Relaxed structures from a DFT study of SiH2I2 adsorbed on Si-terminated CoSi2(111) precovered with 4.0 (Cp) per nm²

They can include metastable forms and reference structures, such as a clean host or a free molecule. Learned potentials proposed many of the starting structures, and made any amorphous part.

A slab (C30Co48H32I2Si97), relaxed in rev-vdW-DF2 with the first 72 atoms held:
209
Lattice="13.1029 0 0 -6.5515 11.3475 0 0 0 32.5" pbc="T T F"
Si 4.368 0 6
Si 10.919 0 6
Si 1.092 1.891 6
Si 7.643 1.891 6
Si -2.184 3.783 6
Si 4.368 3.783 6
Si 1.092 5.674 6
Si 7.643 5.674 6
Si -2.184 7.565 6
Si 4.368 7.565 6
Si -5.46 9.456 6
Si 1.092 9.456 6
Co 2.184 0 6.772
Co 8.735 0 6.772
Co -1.092 1.891 6.772
Co 5.46 1.891 6.772
Co 2.184 3.783 6.772
Co 8.735 3.783 6.772
Co -1.092 5.674 6.772
Co 5.459 5.674 6.772
Co -4.368 7.565 6.772
Co 2.184 7.565 6.772
Co -1.092 9.456 6.772
Co 5.459 9.456 6.772
Si 0 0 7.544
Si 6.551 0 7.544
Si 3.276 1.891 7.544
Si 9.827 1.891 7.544
Si 0 3.783 7.544
Si 6.551 3.783 7.544
Si -3.276 5.674 7.544
Si 3.276 5.674 7.544
Si 0 7.565 7.544
Si 6.551 7.565 7.544
Si -3.276 9.456 7.544
Si 3.276 9.456 7.544
Si 2.184 0 9.088
Si 8.735 0 9.088
Si -1.092 1.891 9.088
Si 5.46 1.891 9.088
Si 2.184 3.783 9.088
Si 8.735 3.783 9.088
Si -1.092 5.674 9.088
Si 5.459 5.674 9.088
Si -4.368 7.565 9.088
Si 2.184 7.565 9.088
Si -1.092 9.456 9.088
Si 5.459 9.456 9.088
Co 0 0 9.861
Co 6.551 0 9.861
Co 3.276 1.891 9.861
Co 9.827 1.891 9.861
Co 0 3.783 9.861
Co 6.551 3.783 9.861
Co -3.276 5.674 9.861
Co 3.276 5.674 9.861
Co 0 7.565 9.861
Co 6.551 7.565 9.861
Co -3.276 9.456 9.861
Co 3.276 9.456 9.861
Si 4.368 0 10.633
Si 10.919 0 10.633
Si 1.092 1.891 10.633
Si 7.643 1.891 10.633
Si -2.184 3.783 10.633
Si 4.368 3.783 10.633
Si 1.092 5.674 10.633
Si 7.643 5.674 10.633
Si -2.184 7.565 10.633
Si 4.368 7.565 10.633
Si -5.46 9.456 10.633
Si 1.092 9.456 10.633
Si 6.552 0.005 12.178
Si 3.272 1.869 12.181
Si 9.85 1.895 12.169
Si 0.004 3.766 12.168
Si 6.55 3.808 12.168
Si -3.255 5.679 12.18
Si 3.281 5.675 12.18
Si 6.555 7.548 12.171
Si -0.004 7.584 12.168
Si -3.256 9.446 12.183
Si 3.274 9.466 12.18
Si 6.549 11.344 12.175
Co 7.655 1.919 12.895
Co -2.158 3.767 12.944
Co 4.372 3.778 12.94
Co 1.077 5.683 12.896
Co 4.369 7.565 12.944
Co -5.456 9.452 12.916
Co 10.932 0.021 12.997
Co 1.073 1.882 12.99
Co 7.658 5.672 12.975
Co -2.155 7.58 13.003
Co 1.064 9.464 12.987
Co -2.163 11.323 12.981
Si 8.73 0.02 13.628
Si 2.186 3.787 13.631
Si 5.464 1.897 13.656
Si 8.746 3.795 13.698
Si -1.084 5.679 13.71
Si 5.465 5.67 13.718
Si -4.359 7.563 13.656
Si 2.185 7.575 13.662
Si 5.469 9.444 13.662
Si -4.365 11.327 13.666
Si -1.076 1.877 13.808
Si -1.084 9.457 13.831
Si 7.62 1.904 15.153
Si -2.171 3.78 15.182
Si 1.115 5.69 15.154
Si 7.632 9.436 15.238
Si 1.115 1.803 15.327
Si 4.386 3.761 15.282
Si 7.605 5.619 15.324
Si -2.082 7.543 15.337
Si 4.379 7.538 15.292
Si 1.088 9.428 15.335
Si -2.166 11.333 15.316
Si 4.464 11.29 15.336
Co 8.766 0.009 15.879
Co 5.474 1.888 15.939
Co 2.179 3.763 15.894
Co -4.323 7.535 15.916
Co 2.185 7.543 15.936
Co 5.49 9.386 15.926
Co -4.342 11.297 15.934
Co 8.769 3.72 16.024
Co -1.033 5.611 16.054
Co 5.402 5.647 16.07
Co -1.068 1.867 16.274
Co -1.059 9.472 16.31
Si 9.793 1.847 16.453
Si 0.078 3.789 16.474
Si 6.648 0.108 16.582
Si 3.201 5.655 16.576
Si -3.325 9.414 16.593
Si 6.585 3.736 16.74
Si -3.289 5.696 16.675
Si 6.628 7.544 16.738
Si 3.298 1.914 16.803
Si 0.092 7.473 16.813
Si 3.291 9.465 16.771
Si -6.48 11.229 16.893
C 9.781 3.227 18.008
C -1.159 4.502 18.009
C 10.975 2.23 18.071
C -0.861 2.972 18.073
C 10.404 4.638 18.179
C 5.353 5.638 18.151
C -0.602 9.354 18.304
C -2.074 9.424 18.369
C 6.168 4.401 18.547
H 1.766 9.279 18.464
C 6.186 6.856 18.554
H 7.851 8.979 18.607
H 10.874 1.377 18.749
H 4.365 5.624 18.656
C -0.209 7.958 18.737
C 2.809 9.527 18.705
H -0.024 10.188 18.724
H -2.529 10.373 18.672
H 2.26 1.208 18.835
C 3.109 1.921 18.779
H -0.083 2.635 18.769
H 9.013 2.979 18.75
H -0.568 5.044 18.758
H 5.5 10.268 18.822
C 6.482 10.772 18.866
H 5.593 3.595 19.018
H 5.631 7.673 19.038
H 8.983 0.375 19.143
H 1.944 3.864 19.065
C -2.504 8.194 19.058
H 10.153 5.038 19.176
C -5.502 9.855 19.201
C -1.441 7.389 19.293
H 0.713 7.826 19.315
H -3.534 7.971 19.315
H 4.813 0.528 19.436
C 2.738 3.211 19.425
C 7.274 4.941 19.363
C 7.291 6.294 19.359
H 3.474 7.456 19.362
C 2.876 10.787 19.483
C 4.247 1.438 19.611
C 3.416 8.517 19.601
H -1.49 6.438 19.817
H 7.978 4.317 19.916
H 8.003 6.908 19.912
C -0.014 0.439 19.952
H 12.344 1.21 20.12
C -4.851 10.311 20.309
C 3.546 3.431 20.5
C 4.481 2.326 20.617
C 3.833 9.131 20.747
C 3.486 10.539 20.678
C 1.028 0.154 20.785
H -3.972 9.865 20.775
H 0.482 3.089 21.079
H 3.518 4.3 21.157
H 5.258 2.239 21.378
H 3.68 11.268 21.465
H 4.343 8.653 21.584
H 1.319 0.718 21.671
I 10.621 3.904 22.094
I 0.948 6.137 22.062
Si -0.018 3.886 22.223
H 0.358 3.301 23.537

A slab (C30Co48H32I2Si97), relaxed in rev-vdW-DF2 with the first 72 atoms held:
209
Lattice="13.1029 0 0 -6.5515 11.3475 0 0 0 32.5" pbc="T T F"
Si 4.368 0 6
Si 10.919 0 6
Si 1.092 1.891 6
Si 7.643 1.891 6
Si -2.184 3.783 6
Si 4.368 3.783 6
Si 1.092 5.674 6
Si 7.643 5.674 6
Si -2.184 7.565 6
Si 4.368 7.565 6
Si -5.46 9.456 6
Si 1.092 9.456 6
Co 2.184 0 6.772
Co 8.735 0 6.772
Co -1.092 1.891 6.772
Co 5.46 1.891 6.772
Co 2.184 3.783 6.772
Co 8.735 3.783 6.772
Co -1.092 5.674 6.772
Co 5.459 5.674 6.772
Co -4.368 7.565 6.772
Co 2.184 7.565 6.772
Co -1.092 9.456 6.772
Co 5.459 9.456 6.772
Si 0 0 7.544
Si 6.551 0 7.544
Si 3.276 1.891 7.544
Si 9.827 1.891 7.544
Si 0 3.783 7.544
Si 6.551 3.783 7.544
Si -3.276 5.674 7.544
Si 3.276 5.674 7.544
Si 0 7.565 7.544
Si 6.551 7.565 7.544
Si -3.276 9.456 7.544
Si 3.276 9.456 7.544
Si 2.184 0 9.088
Si 8.735 0 9.088
Si -1.092 1.891 9.088
Si 5.46 1.891 9.088
Si 2.184 3.783 9.088
Si 8.735 3.783 9.088
Si -1.092 5.674 9.088
Si 5.459 5.674 9.088
Si -4.368 7.565 9.088
Si 2.184 7.565 9.088
Si -1.092 9.456 9.088
Si 5.459 9.456 9.088
Co 0 0 9.861
Co 6.551 0 9.861
Co 3.276 1.891 9.861
Co 9.827 1.891 9.861
Co 0 3.783 9.861
Co 6.551 3.783 9.861
Co -3.276 5.674 9.861
Co 3.276 5.674 9.861
Co 0 7.565 9.861
Co 6.551 7.565 9.861
Co -3.276 9.456 9.861
Co 3.276 9.456 9.861
Si 4.368 0 10.633
Si 10.919 0 10.633
Si 1.092 1.891 10.633
Si 7.643 1.891 10.633
Si -2.184 3.783 10.633
Si 4.368 3.783 10.633
Si 1.092 5.674 10.633
Si 7.643 5.674 10.633
Si -2.184 7.565 10.633
Si 4.368 7.565 10.633
Si -5.46 9.456 10.633
Si 1.092 9.456 10.633
Si 6.551 0.006 12.178
Si 3.271 1.871 12.181
Si 9.848 1.897 12.169
Si 0.003 3.768 12.168
Si 6.549 3.81 12.168
Si -3.257 5.681 12.179
Si 3.28 5.677 12.18
Si 6.554 7.549 12.171
Si -0.005 7.586 12.168
Si -3.258 9.448 12.183
Si 3.272 9.468 12.18
Si 6.548 11.346 12.175
Co 7.653 1.921 12.895
Co -2.161 3.769 12.943
Co 4.37 3.78 12.94
Co 1.075 5.685 12.896
Co 4.368 7.567 12.944
Co -5.458 9.454 12.917
Co 10.931 0.023 12.997
Co 1.072 1.884 12.99
Co 7.656 5.674 12.976
Co -2.157 7.582 13.002
Co 1.063 9.466 12.988
Co -2.165 11.325 12.982
Si 8.729 0.022 13.629
Si 2.184 3.789 13.63
Si 5.462 1.899 13.658
Si 8.744 3.797 13.698
Si -1.085 5.682 13.709
Si 5.463 5.673 13.719
Si -4.36 7.565 13.656
Si 2.184 7.577 13.663
Si 5.467 9.447 13.663
Si -4.367 11.329 13.665
Si -1.078 1.879 13.807
Si -1.086 9.459 13.831
Si 7.616 1.909 15.154
Si -2.175 3.784 15.181
Si 1.113 5.696 15.155
Si 7.629 9.44 15.238
Si 1.113 1.806 15.328
Si 4.383 3.766 15.282
Si 7.601 5.623 15.324
Si -2.086 7.548 15.336
Si 4.378 7.543 15.292
Si 1.085 9.432 15.335
Si -2.168 11.336 15.316
Si 4.461 11.294 15.335
Co 8.762 0.014 15.88
Co 5.47 1.893 15.941
Co 2.177 3.769 15.893
Co -4.327 7.54 15.917
Co 2.183 7.548 15.937
Co 5.487 9.391 15.927
Co -4.344 11.3 15.932
Co 8.766 3.724 16.025
Co -1.037 5.616 16.053
Co 5.399 5.652 16.071
Co -1.071 1.873 16.271
Co -1.062 9.475 16.31
Si 9.791 1.851 16.453
Si 0.075 3.794 16.471
Si 6.645 0.112 16.582
Si 3.197 5.659 16.577
Si -3.329 9.417 16.597
Si 6.581 3.741 16.742
Si -3.292 5.701 16.674
Si 6.625 7.549 16.739
Si 3.291 1.92 16.802
Si 0.089 7.477 16.811
Si 3.289 9.471 16.772
Si -6.482 11.236 16.893
C 9.777 3.232 18.008
C -1.166 4.512 18.004
C 10.974 2.237 18.069
C -0.864 2.982 18.069
C 10.398 4.645 18.178
C 5.349 5.643 18.152
C -0.606 9.361 18.304
C -2.079 9.425 18.373
H 1.763 9.289 18.464
C 6.164 4.407 18.55
C 6.183 6.862 18.554
H 7.842 8.986 18.614
H 10.877 1.385 18.75
H 9.007 2.983 18.748
H 4.361 5.629 18.657
C -0.207 7.966 18.735
C 2.805 9.538 18.707
H -0.03 10.196 18.726
H -2.535 10.373 18.678
H 2.253 1.191 18.828
C 3.091 1.916 18.776
H -0.089 2.651 18.77
H -0.576 5.051 18.754
H 5.501 10.294 18.829
C 6.487 10.792 18.867
H 5.587 3.601 19.02
H 5.628 7.679 19.037
H 8.978 0.385 19.141
H 1.893 3.838 19.085
C -2.501 8.195 19.066
H 10.148 5.05 19.174
C -5.506 9.866 19.206
C -1.433 7.394 19.3
H 0.719 7.838 19.306
H -3.53 7.97 19.326
H 4.819 0.546 19.415
C 2.703 3.197 19.43
C 7.268 4.947 19.368
C 7.286 6.301 19.362
H 3.481 7.47 19.362
C 2.874 10.8 19.481
C 4.24 1.446 19.599
C 3.418 8.53 19.602
H -1.475 6.444 19.828
H 7.968 4.324 19.927
H 7.997 6.915 19.915
C -0.002 0.46 19.952
H 12.37 1.245 20.121
C -4.854 10.316 20.317
C 3.517 3.426 20.498
C 4.47 2.335 20.605
C 3.841 9.149 20.745
C 3.49 10.556 20.675
C 1.033 0.166 20.789
H -3.981 9.863 20.785
H 3.483 4.294 21.157
H 5.254 2.258 21.359
H 3.691 11.287 21.458
H 4.359 8.675 21.579
H 1.323 0.73 21.675
I -1.982 3.728 21.875
I 1.183 6.302 21.996
H 1.151 3.082 22.402
Si 0.251 4.187 22.817
H 0.096 4.277 24.291

A slab (C30Co48H32I2Si97), relaxed in rev-vdW-DF2 with the first 72 atoms held:
209
Lattice="13.1029 0 0 -6.5515 11.3475 0 0 0 32.5" pbc="T T F"
Si 4.368 0 6
Si 10.919 0 6
Si 1.092 1.891 6
Si 7.643 1.891 6
Si -2.184 3.783 6
Si 4.368 3.783 6
Si 1.092 5.674 6
Si 7.643 5.674 6
Si -2.184 7.565 6
Si 4.368 7.565 6
Si -5.46 9.456 6
Si 1.092 9.456 6
Co 2.184 0 6.772
Co 8.735 0 6.772
Co -1.092 1.891 6.772
Co 5.46 1.891 6.772
Co 2.184 3.783 6.772
Co 8.735 3.783 6.772
Co -1.092 5.674 6.772
Co 5.459 5.674 6.772
Co -4.368 7.565 6.772
Co 2.184 7.565 6.772
Co -1.092 9.456 6.772
Co 5.459 9.456 6.772
Si 0 0 7.544
Si 6.551 0 7.544
Si 3.276 1.891 7.544
Si 9.827 1.891 7.544
Si 0 3.783 7.544
Si 6.551 3.783 7.544
Si -3.276 5.674 7.544
Si 3.276 5.674 7.544
Si 0 7.565 7.544
Si 6.551 7.565 7.544
Si -3.276 9.456 7.544
Si 3.276 9.456 7.544
Si 2.184 0 9.088
Si 8.735 0 9.088
Si -1.092 1.891 9.088
Si 5.46 1.891 9.088
Si 2.184 3.783 9.088
Si 8.735 3.783 9.088
Si -1.092 5.674 9.088
Si 5.459 5.674 9.088
Si -4.368 7.565 9.088
Si 2.184 7.565 9.088
Si -1.092 9.456 9.088
Si 5.459 9.456 9.088
Co 0 0 9.861
Co 6.551 0 9.861
Co 3.276 1.891 9.861
Co 9.827 1.891 9.861
Co 0 3.783 9.861
Co 6.551 3.783 9.861
Co -3.276 5.674 9.861
Co 3.276 5.674 9.861
Co 0 7.565 9.861
Co 6.551 7.565 9.861
Co -3.276 9.456 9.861
Co 3.276 9.456 9.861
Si 4.368 0 10.633
Si 10.919 0 10.633
Si 1.092 1.891 10.633
Si 7.643 1.891 10.633
Si -2.184 3.783 10.633
Si 4.368 3.783 10.633
Si 1.092 5.674 10.633
Si 7.643 5.674 10.633
Si -2.184 7.565 10.633
Si 4.368 7.565 10.633
Si -5.46 9.456 10.633
Si 1.092 9.456 10.633
Si 6.552 0.006 12.178
Si 3.272 1.871 12.181
Si 9.849 1.897 12.169
Si 0.003 3.768 12.168
Si 6.549 3.81 12.168
Si -3.256 5.681 12.18
Si 3.281 5.677 12.18
Si 6.555 7.549 12.171
Si -0.005 7.585 12.168
Si -3.257 9.447 12.184
Si 3.273 9.467 12.18
Si 6.548 11.345 12.175
Co 7.654 1.921 12.895
Co -2.159 3.768 12.944
Co 4.371 3.779 12.94
Co 1.076 5.684 12.896
Co 4.368 7.566 12.944
Co -5.457 9.454 12.917
Co 10.932 0.022 12.997
Co 1.072 1.884 12.989
Co 7.657 5.674 12.975
Co -2.155 7.582 13.003
Co 1.064 9.466 12.987
Co -2.164 11.324 12.981
Si 8.73 0.021 13.628
Si 2.185 3.789 13.631
Si 5.463 1.899 13.657
Si 8.745 3.797 13.698
Si -1.084 5.681 13.71
Si 5.464 5.672 13.718
Si -4.36 7.564 13.656
Si 2.184 7.576 13.663
Si 5.468 9.446 13.663
Si -4.366 11.329 13.666
Si -1.077 1.878 13.807
Si -1.085 9.458 13.831
Si 7.618 1.908 15.153
Si -2.172 3.783 15.182
Si 1.114 5.694 15.155
Si 7.631 9.439 15.238
Si 1.114 1.806 15.327
Si 4.385 3.765 15.282
Si 7.604 5.623 15.324
Si -2.083 7.546 15.337
Si 4.378 7.541 15.292
Si 1.087 9.431 15.335
Si -2.167 11.335 15.315
Si 4.463 11.292 15.336
Co 8.764 0.012 15.878
Co 5.472 1.891 15.941
Co 2.178 3.767 15.893
Co -4.324 7.539 15.917
Co 2.184 7.545 15.937
Co 5.489 9.389 15.927
Co -4.342 11.3 15.934
Co 8.767 3.723 16.024
Co -1.035 5.614 16.054
Co 5.401 5.651 16.07
Co -1.069 1.87 16.273
Co -1.06 9.474 16.31
Si 9.792 1.851 16.452
Si 0.076 3.792 16.473
Si 6.647 0.111 16.581
Si 3.2 5.658 16.576
Si -3.325 9.418 16.594
Si 6.583 3.739 16.741
Si -3.29 5.699 16.676
Si 6.628 7.548 16.738
Si 3.296 1.918 16.803
Si 0.09 7.476 16.812
Si 3.29 9.468 16.773
Si -6.481 11.233 16.893
C 9.779 3.23 18.008
C -1.161 4.505 18.009
C 10.974 2.233 18.07
C -0.863 2.975 18.072
C 10.402 4.641 18.179
C 5.351 5.648 18.151
C -0.601 9.357 18.304
C -2.072 9.431 18.37
C 6.164 4.409 18.547
H 1.769 9.27 18.468
C 6.188 6.864 18.555
H 7.85 8.986 18.61
H 10.871 1.38 18.748
H 9.012 2.983 18.75
H 4.364 5.637 18.656
C -0.211 7.96 18.737
C 2.808 9.537 18.706
H -0.019 10.19 18.721
H -2.524 10.381 18.67
H 2.25 1.221 18.835
C 3.099 1.932 18.778
H -0.084 2.638 18.767
H -0.569 5.047 18.757
H 5.498 10.273 18.823
C 6.48 10.778 18.867
H 5.587 3.604 19.017
H 5.636 7.682 19.04
H 8.955 0.385 19.116
H 1.936 3.878 19.052
C -2.505 8.203 19.06
H 10.152 5.04 19.176
C -5.504 9.863 19.203
C -1.444 7.394 19.292
H 0.71 7.826 19.316
H -3.536 7.983 19.318
H 4.798 0.539 19.448
C 2.728 3.225 19.417
C 7.272 4.946 19.362
C 7.292 6.299 19.358
H 3.498 7.482 19.393
C 2.857 10.807 19.469
C 4.234 1.452 19.616
C 3.428 8.545 19.616
H -1.496 6.443 19.816
H 7.976 4.32 19.914
H 8.007 6.91 19.91
C -0.018 0.445 19.953
H 12.34 1.217 20.12
C -4.854 10.319 20.312
C 3.533 3.45 20.493
C 4.467 2.344 20.618
C 3.466 10.582 20.669
C 1.024 0.163 20.786
C 3.832 9.18 20.756
H -3.974 9.875 20.779
H 0.462 3.121 21.046
H 3.505 4.323 21.145
H 5.242 2.261 21.381
H 3.649 11.324 21.448
H 4.345 8.719 21.602
H 1.313 0.728 21.672
I 10.611 3.924 22.099
I 0.94 6.151 22.077
Si -0.027 3.899 22.208
H 0.36 3.29 23.507

A slab (C30Co48H32I2Si97), relaxed in rev-vdW-DF2 with the first 72 atoms held:
209
Lattice="13.1029 0 0 -6.5515 11.3475 0 0 0 32.5" pbc="T T F"
Si 4.368 0 6
Si 10.919 0 6
Si 1.092 1.891 6
Si 7.643 1.891 6
Si -2.184 3.783 6
Si 4.368 3.783 6
Si 1.092 5.674 6
Si 7.643 5.674 6
Si -2.184 7.565 6
Si 4.368 7.565 6
Si -5.46 9.456 6
Si 1.092 9.456 6
Co 2.184 0 6.772
Co 8.735 0 6.772
Co -1.092 1.891 6.772
Co 5.46 1.891 6.772
Co 2.184 3.783 6.772
Co 8.735 3.783 6.772
Co -1.092 5.674 6.772
Co 5.459 5.674 6.772
Co -4.368 7.565 6.772
Co 2.184 7.565 6.772
Co -1.092 9.456 6.772
Co 5.459 9.456 6.772
Si 0 0 7.544
Si 6.551 0 7.544
Si 3.276 1.891 7.544
Si 9.827 1.891 7.544
Si 0 3.783 7.544
Si 6.551 3.783 7.544
Si -3.276 5.674 7.544
Si 3.276 5.674 7.544
Si 0 7.565 7.544
Si 6.551 7.565 7.544
Si -3.276 9.456 7.544
Si 3.276 9.456 7.544
Si 2.184 0 9.088
Si 8.735 0 9.088
Si -1.092 1.891 9.088
Si 5.46 1.891 9.088
Si 2.184 3.783 9.088
Si 8.735 3.783 9.088
Si -1.092 5.674 9.088
Si 5.459 5.674 9.088
Si -4.368 7.565 9.088
Si 2.184 7.565 9.088
Si -1.092 9.456 9.088
Si 5.459 9.456 9.088
Co 0 0 9.861
Co 6.551 0 9.861
Co 3.276 1.891 9.861
Co 9.827 1.891 9.861
Co 0 3.783 9.861
Co 6.551 3.783 9.861
Co -3.276 5.674 9.861
Co 3.276 5.674 9.861
Co 0 7.565 9.861
Co 6.551 7.565 9.861
Co -3.276 9.456 9.861
Co 3.276 9.456 9.861
Si 4.368 0 10.633
Si 10.919 0 10.633
Si 1.092 1.891 10.633
Si 7.643 1.891 10.633
Si -2.184 3.783 10.633
Si 4.368 3.783 10.633
Si 1.092 5.674 10.633
Si 7.643 5.674 10.633
Si -2.184 7.565 10.633
Si 4.368 7.565 10.633
Si -5.46 9.456 10.633
Si 1.092 9.456 10.633
Si 6.551 0.006 12.178
Si 3.271 1.87 12.181
Si 9.848 1.896 12.169
Si 0.002 3.768 12.167
Si 6.548 3.809 12.168
Si -3.257 5.681 12.18
Si 3.28 5.677 12.18
Si 6.554 7.549 12.171
Si -0.006 7.586 12.168
Si -3.258 9.447 12.184
Si 3.272 9.467 12.18
Si 6.548 11.345 12.175
Co 7.653 1.92 12.895
Co -2.161 3.768 12.944
Co 4.37 3.779 12.94
Co 1.074 5.685 12.896
Co 4.368 7.566 12.944
Co -5.457 9.454 12.917
Co 10.931 0.022 12.997
Co 1.071 1.884 12.989
Co 7.657 5.674 12.975
Co -2.156 7.582 13.003
Co 1.063 9.466 12.987
Co -2.165 11.324 12.981
Si 8.729 0.021 13.629
Si 2.184 3.789 13.628
Si 5.461 1.899 13.659
Si 8.743 3.796 13.698
Si -1.086 5.681 13.71
Si 5.463 5.672 13.718
Si -4.361 7.564 13.657
Si 2.183 7.576 13.662
Si 5.467 9.446 13.662
Si -4.367 11.329 13.667
Si -1.079 1.878 13.807
Si -1.086 9.459 13.831
Si 7.615 1.907 15.154
Si -2.175 3.783 15.181
Si 1.111 5.694 15.154
Si 7.629 9.439 15.238
Si 1.112 1.805 15.327
Si 4.382 3.763 15.282
Si 7.602 5.622 15.324
Si -2.086 7.547 15.338
Si 4.377 7.54 15.292
Si 1.084 9.431 15.335
Si -2.169 11.335 15.314
Si 4.461 11.292 15.335
Co 8.762 0.011 15.88
Co 5.469 1.89 15.944
Co 2.175 3.767 15.889
Co -4.327 7.538 15.917
Co 2.181 7.546 15.935
Co 5.487 9.388 15.926
Co -4.344 11.3 15.936
Co 8.766 3.722 16.024
Co -1.037 5.615 16.054
Co 5.399 5.649 16.07
Co -1.072 1.869 16.272
Co -1.062 9.475 16.311
Si 9.789 1.849 16.453
Si 0.073 3.791 16.471
Si 6.645 0.111 16.584
Si 3.198 5.658 16.571
Si -3.328 9.418 16.594
Si 6.581 3.738 16.742
Si 9.81 5.699 16.676
Si 6.625 7.546 16.739
Si 3.291 1.919 16.805
Si 0.087 7.476 16.812
Si 3.288 9.467 16.771
Si -6.484 11.232 16.893
C 9.777 3.23 18.007
C -1.162 4.505 18.009
C 10.971 2.233 18.07
C -0.865 2.974 18.071
C 10.401 4.641 18.179
C 5.353 5.639 18.152
C -0.601 9.358 18.305
C -2.073 9.435 18.37
H 1.763 9.28 18.463
C 6.168 4.403 18.55
C 6.186 6.857 18.554
H 7.847 8.986 18.611
H 10.87 1.38 18.748
H 9.01 2.983 18.75
H 4.364 5.625 18.654
C -0.213 7.96 18.737
C 2.807 9.524 18.704
H -0.02 10.191 18.723
H -2.524 10.387 18.668
H 2.221 1.245 18.833
C 3.075 1.95 18.78
H -0.087 2.638 18.767
H -0.571 5.047 18.756
H 5.493 10.271 18.821
C 6.474 10.777 18.867
H 5.593 3.597 19.023
H 1.922 3.907 19.026
H 5.63 7.674 19.039
C -2.508 8.207 19.06
H 8.988 0.371 19.153
H 10.151 5.04 19.176
C -5.508 9.863 19.204
C -1.448 7.396 19.292
H 0.708 7.824 19.316
H -3.538 7.989 19.319
C 2.708 3.253 19.403
C 7.275 4.944 19.365
C 7.292 6.297 19.359
H 3.466 7.448 19.352
H 4.755 0.55 19.481
C 2.877 10.781 19.488
C 4.199 1.471 19.633
C 3.411 8.508 19.596
H -1.501 6.445 19.815
H 7.979 4.321 19.919
H 8.005 6.911 19.91
C -0.026 0.444 19.952
H 12.33 1.213 20.12
C -4.859 10.321 20.312
C 3.507 3.484 20.482
C 4.431 2.373 20.627
C 3.829 9.116 20.745
C 3.485 10.525 20.683
C 1.016 0.163 20.786
H -3.979 9.878 20.779
H 0.453 3.124 21.041
H 3.479 4.364 21.125
H 5.199 2.292 21.397
H 3.681 11.25 21.474
H 4.336 8.632 21.581
H 1.305 0.729 21.672
I 10.592 3.885 22.096
I 0.895 6.15 22.1
Si -0.047 3.886 22.209
H 0.343 3.271 23.504
